Relaxed structures from a DFT study of these cases:
- the sublimation Zn2(C7H12NS2)4(s) → Zn2(C7H12NS2)4(g) (C7H12NS2 has SMILES CC1CCN(C(=S)[S-])CC1); molecular crystal, 1 formula unit per primitive cell
- the sublimation 1/2 Zn2(C7H12NS2)4(s) → ZnC14H24N2S4(g) (C7H12NS2 has SMILES CC1CCN(C(=S)[S-])CC1); molecular crystal, 1 formula unit per primitive cell
- solid Zn2(C7H12NS2)4 (C7H12NS2 has SMILES CC1CCN(C(=S)[S-])CC1); molecular crystal, 1 formula unit per primitive cell
- gaseous Zn2(C7H12NS2)4 (C7H12NS2 has SMILES CC1CCN(C(=S)[S-])CC1); 1 formula unit per primitive cell
- gaseous ZnC14H24N2S4, the monomer of Zn2(C7H12NS2)4 (C7H12NS2 has SMILES CC1CCN(C(=S)[S-])CC1); 1 formula unit per primitive cell

They can include metastable forms, forms that only their symmetry keeps from distorting, and reference structures, such as a clean host or a free molecule. Many lattices were held, and may come from another functional.

The crystal (Zn2(C7H12NS2)4), relaxed in rev-vdW-DF2 with the lattice free:
{"group": "P-1", "cell": {"a": 8.012, "b": 11.275, "c": 11.863, "alpha": 108.74, "beta": 106.53, "gamma": 102.73}, "sites": [["C", "2i", 0.0308, 0.6098, 0.3799], ["C", "2i", 0.0706, 0.8992, 0.3426], ["C", "2i", 0.0759, 0.2931, 0.6193], ["C", "2i", 0.1818, 0.6542, 0.5132], ["C", "2i", 0.1906, 0.8919, 0.5555], ["C", "2i", 0.2268, 0.8825, 0.9681], ["C", "2i", 0.2654, 0.5804, 0.9773], ["C", "2i", 0.2997, 0.5644, 0.5128], ["C", "2i", 0.3041, 0.7997, 0.5618], ["C", "2i", 0.3226, 0.6849, 0.9268], ["C", "2i", 0.35, 0.5182, 0.1679], ["C", "2i", 0.4015, 0.6216, 0.1148], ["C", "2i", 0.412, 0.7603, 0.1998], ["C", "2i", 0.46, 0.8634, 0.1449], ["H", "2i", 0.0666, 0.491, 0.6507], ["H", "2i", 0.0941, 0.6048, 0.3076], ["H", "2i", 0.1114, 0.6494, 0.5806], ["H", "2i", 0.1135, 0.8937, 0.6195], ["H", "2i", 0.1239, 0.5694, 0.9759], ["H", "2i", 0.1448, 0.2875, 0.55], ["H", "2i", 0.1819, 0.3214, 0.7146], ["H", "2i", 0.2131, 0.5074, 0.1743], ["H", "2i", 0.2139, 0.4583, 0.4729], ["H", "2i", 0.2275, 0.6583, 0.8284], ["H", "2i", 0.2594, 0.4828, 0.9124], ["H", "2i", 0.2771, 0.7546, 0.2092], ["H", "2i", 0.2785, 0.9941, 0.5827], ["H", "2i", 0.3417, 0.419, 0.1049], ["H", "2i", 0.381, 0.5742, 0.4532], ["H", "2i", 0.3875, 0.807, 0.5027], ["H", "2i", 0.3987, 0.1206, 0.8552], ["H", "2i", 0.3987, 0.5922, 0.6113], ["H", "2i", 0.4025, 0.8347, 0.6621], ["H", "2i", 0.4523, 0.5467, 0.2653], ["H", "2i", 0.4524, 0.9589, 0.2014], ["H", "2i", 0.4596, 0.3698, 0.8888], ["H", "2i", 0.4637, 0.6972, 0.9271], ["H", "2i", 0.4824, 0.2036, 0.7019], ["N", "2i", 0.0541, 0.8413, 0.4232], ["N", "2i", 0.3298, 0.8157, 0.0108], ["S", "2i", 0.0594, 0.8084, 0.8135], ["S", "2i", 0.0739, 0.1791, 0.8202], ["S", "2i", 0.2352, 0.053, 0.3943], ["S", "2i", 0.2648, 0.0479, 0.0646], ["Zn", "2i", 0.0666, 0.0224, 0.173]]}

A free molecule (28 C, 48 H, 4 N, 8 S and 2 Zn atoms), relaxed in rev-vdW-DF2:
90
pbc="F F F"
H 6.677 5.414 -3.189
H 6.196 6.791 -4.21
H 7.186 5.477 -4.894
H -6.677 -5.414 3.189
H -6.196 -6.791 4.21
H -7.186 -5.477 4.894
H 4.89 4.766 -0.554
H 6.526 4.079 -0.725
H 6.105 5.039 0.717
H -4.89 -4.766 0.554
H -6.526 -4.079 0.725
H -6.105 -5.039 -0.717
H 3.672 2.948 -5.974
H 4.164 1.591 -4.922
H 1.86 4.658 -3.281
H 2.299 4.743 -5.009
H -3.672 -2.948 5.974
H -4.164 -1.591 4.922
H -1.86 -4.658 3.281
H -2.299 -4.743 5.009
H 3.87 -0.02 -0.3
H 5.088 0.229 0.985
H 4.424 1.604 2.973
H 2.763 2.254 3.027
H -3.87 0.02 0.3
H -5.088 -0.229 -0.985
H -4.424 -1.604 -2.973
H -2.763 -2.254 -3.027
H 5.673 3.097 -3.637
H 6.085 3.171 -5.366
H 4.214 5.063 -2.622
H 3.68 6.358 -3.714
H -5.673 -3.097 3.637
H -6.085 -3.171 5.366
H -4.214 -5.063 2.622
H -3.68 -6.358 3.714
H 5.597 1.67 -0.972
H 3.963 2.373 -0.916
H 4.431 4.039 2.455
H 3.265 3.786 1.134
H -5.597 -1.67 0.972
H -3.963 -2.373 0.916
H -4.431 -4.039 -2.455
H -3.265 -3.786 -1.134
H 4.798 5.264 -5.625
H -4.798 -5.264 5.625
H 6.096 2.61 1.282
H -6.096 -2.61 -1.282
S 2.737 0.468 -3.273
S 1.205 2.665 -2.019
S -2.737 -0.468 3.273
S -1.205 -2.665 2.019
S 1.61 -0.822 0.27
S -0.814 -0.914 -2.553
S 0.814 0.914 2.553
S -1.61 0.822 -0.27
C 2.373 2.145 -3.191
C -2.373 -2.145 3.191
C 1.994 0.461 1.387
C -1.994 -0.461 -1.387
N 2.97 3.04 -4.006
N -2.97 -3.04 4.006
N 3.204 1.048 1.373
N -3.204 -1.048 -1.373
C 6.357 5.701 -4.205
C -6.357 -5.701 4.205
C 5.723 4.298 -0.003
C -5.723 -4.298 0.003
C 4.022 2.677 -4.959
C 2.667 4.473 -4
C -4.022 -2.677 4.959
C -2.667 -4.473 4
C 4.267 0.708 0.416
C 3.612 2.05 2.365
C -4.267 -0.708 -0.416
C -3.612 -2.05 -2.365
C 5.309 3.433 -4.627
C 3.92 5.282 -3.664
C -5.309 -3.433 4.627
C -3.92 -5.282 3.664
C 4.778 1.963 -0.291
C 4.107 3.323 1.681
C -4.778 -1.963 0.291
C -4.107 -3.323 -1.681
C 5.088 4.951 -4.601
C -5.088 -4.951 4.601
C 5.248 3.03 0.701
C -5.248 -3.03 -0.701
Zn 0.899 0.375 -1.627
Zn -0.899 -0.375 1.627

A free molecule (28 C, 48 H, 4 N, 8 S and 2 Zn atoms), relaxed in rev-vdW-DF2:
90
pbc="F F F"
H -0.534 5.755 -7.341
H 0.312 7.045 -6.449
H -0.813 5.962 -5.594
H 0.813 -5.962 5.594
H 0.534 -5.755 7.341
H -0.312 -7.045 6.449
H -3.424 6.761 -3.403
H -4.548 5.878 -2.342
H -4.673 5.704 -4.11
H 4.548 -5.878 2.342
H 4.673 -5.704 4.11
H 3.424 -6.761 3.403
H 3.68 4.384 -5.169
H 3.347 4.613 -3.428
H 1.367 1.595 -5.526
H 2.542 2.637 -6.376
H -3.68 -4.384 5.169
H -3.347 -4.613 3.428
H -1.367 -1.595 5.526
H -2.542 -2.637 6.376
H -3.269 1.169 -2.817
H -2.14 2.048 -3.882
H -0.439 3.481 -2.901
H -0.358 3.65 -1.132
H 3.269 -1.169 2.817
H 2.14 -2.048 3.882
H 0.439 -3.481 2.901
H 0.358 -3.65 1.132
H 1.058 5.431 -3.939
H 2.244 6.411 -4.827
H -0.215 3.495 -5.307
H 0.215 3.287 -7.018
H -1.058 -5.431 3.939
H -2.244 -6.411 4.827
H 0.215 -3.495 5.307
H -0.215 -3.287 7.018
H -4.399 3.122 -3.931
H -4.365 3.314 -2.164
H -1.374 5.685 -2.212
H -2.522 4.889 -1.116
H 4.399 -3.122 3.931
H 4.365 -3.314 2.164
H 1.374 -5.685 2.212
H 2.522 -4.889 1.116
H 1.852 5.119 -6.888
H -1.852 -5.119 6.888
H -2.427 4.593 -4.168
H 2.427 -4.593 4.168
S 2.651 3.011 -1.683
S 1.203 0.9 -3.168
S -2.651 -3.011 1.683
S -1.203 -0.9 3.168
S -0.47 1.704 0.396
S 2.76 -0.131 0.674
S -2.76 0.131 -0.674
S 0.47 -1.704 -0.396
C 2.087 2.39 -3.182
C -2.087 -2.39 3.182
C -1.69 1.473 -0.822
C 1.69 -1.473 0.822
N 2.306 3.046 -4.343
N -2.306 -3.046 4.343
N -1.821 2.332 -1.847
N 1.821 -2.332 1.847
C -0.046 6.005 -6.386
C 0.046 -6.005 6.386
C -3.963 5.809 -3.274
C 3.963 -5.809 3.274
C 2.888 4.389 -4.398
C 1.732 2.624 -5.623
C -2.888 -4.389 4.398
C -1.732 -2.624 5.623
C -2.752 2.123 -2.962
C -1.046 3.57 -1.981
C 2.752 -2.123 2.962
C 1.046 -3.57 1.981
C 1.8 5.403 -4.76
C 0.614 3.586 -6.034
C -1.8 -5.403 4.76
C -0.614 -3.586 6.034
C -3.731 3.292 -3.069
C -1.983 4.775 -2.075
C 3.731 -3.292 3.069
C 1.983 -4.775 2.075
C 1.099 5.042 -6.077
C -1.099 -5.042 6.077
C -2.996 4.629 -3.216
C 2.996 -4.629 3.216
Zn 1.446 1.051 -0.833
Zn -1.446 -1.051 0.833

A free molecule (14 C, 24 H, 2 N, 4 S and 1 Zn atoms), relaxed in rev-vdW-DF2:
45
pbc="F F F"
H 2.02 5.096 -4.637
H 3.199 6.321 -4.11
H 3.626 5.171 -5.401
H -4.614 -2.255 5.018
H -4.746 -3.944 5.566
H -6.009 -3.244 4.522
H 2.835 3.516 -0.082
H 4.463 3.587 -0.813
H 5.045 2.019 -2.575
H 3.835 0.82 -3.113
H -3.874 -4.232 0.726
H -3.739 -2.526 0.215
H -0.779 -4.167 2.664
H -2.153 -5.186 2.151
H 3.065 5.481 -1.654
H 1.816 4.337 -2.195
H 4.099 2.691 -4.79
H 2.453 2.621 -4.125
H -4.168 -1.761 2.541
H -5.492 -2.823 2.011
H -2.284 -2.806 4.1
H -2.429 -4.521 4.545
H 4.699 4.514 -3.234
H -4.492 -4.74 3.204
S 1.381 1.576 0.325
S 2.09 -0.336 -1.821
S -1.735 -1.188 -0.273
S 0.364 -2.351 1.461
C 2.328 1.204 -1.072
C -1.277 -2.355 0.918
N 3.223 2.084 -1.56
N -2.17 -3.237 1.405
Zn 0.53 -0.58 -0.078
C 3.09 5.278 -4.445
C -4.925 -3.268 4.715
C 3.388 3.439 -1.026
C 3.973 1.861 -2.799
C -3.593 -3.214 1.056
C -1.861 -4.174 2.489
C 2.905 4.465 -2.053
C 3.506 2.846 -3.873
C -4.421 -2.805 2.276
C -2.643 -3.79 3.746
C 3.622 4.3 -3.399
C -4.152 -3.72 3.477

A free molecule (14 C, 24 H, 2 N, 4 S and 1 Zn atoms), relaxed in rev-vdW-DF2:
45
pbc="F F F"
H -4.016 -2.417 -5.314
H -3.651 -4 -6.042
H -5.195 -3.745 -5.192
H 5.618 3.822 2.011
H 5.935 4.393 3.667
H 5.411 5.544 2.412
H -0.267 -3.756 -2.477
H -1.424 -5.108 -2.33
H -3.523 -4.76 -1.174
H -3.889 -3.154 -0.484
H 1.059 4.789 3.082
H 0.781 4.206 1.417
H 2.01 1.506 4.359
H 1.771 3.223 4.788
H -1.459 -4.2 -4.661
H -1.801 -2.572 -4.035
H -5.207 -3.578 -2.599
H -4.11 -2.188 -2.764
H 3.217 3.814 1.114
H 2.944 5.502 1.6
H 4 2.092 2.99
H 4.215 2.708 4.644
H -3.598 -5.045 -3.763
H 3.511 4.969 3.943
S -2.383 -1.452 0.462
S 0.181 -1.873 -0.957
S -0.011 2.022 0.606
S 0.852 0.109 2.695
C -1.469 -2.327 -0.716
C 0.794 1.734 2.109
N -2.025 -3.329 -1.422
N 1.357 2.743 2.8
Zn -0.347 -0.304 0.715
C -4.121 -3.506 -5.177
C 5.276 4.52 2.794
C -1.33 -4.021 -2.511
C -3.448 -3.67 -1.345
C 1.437 4.115 2.291
C 2.155 2.536 4.011
C -1.967 -3.649 -3.851
C -4.143 -3.288 -2.654
C 2.889 4.457 1.951
C 3.627 2.835 3.719
C -3.472 -3.947 -3.866
C 3.817 4.25 3.155
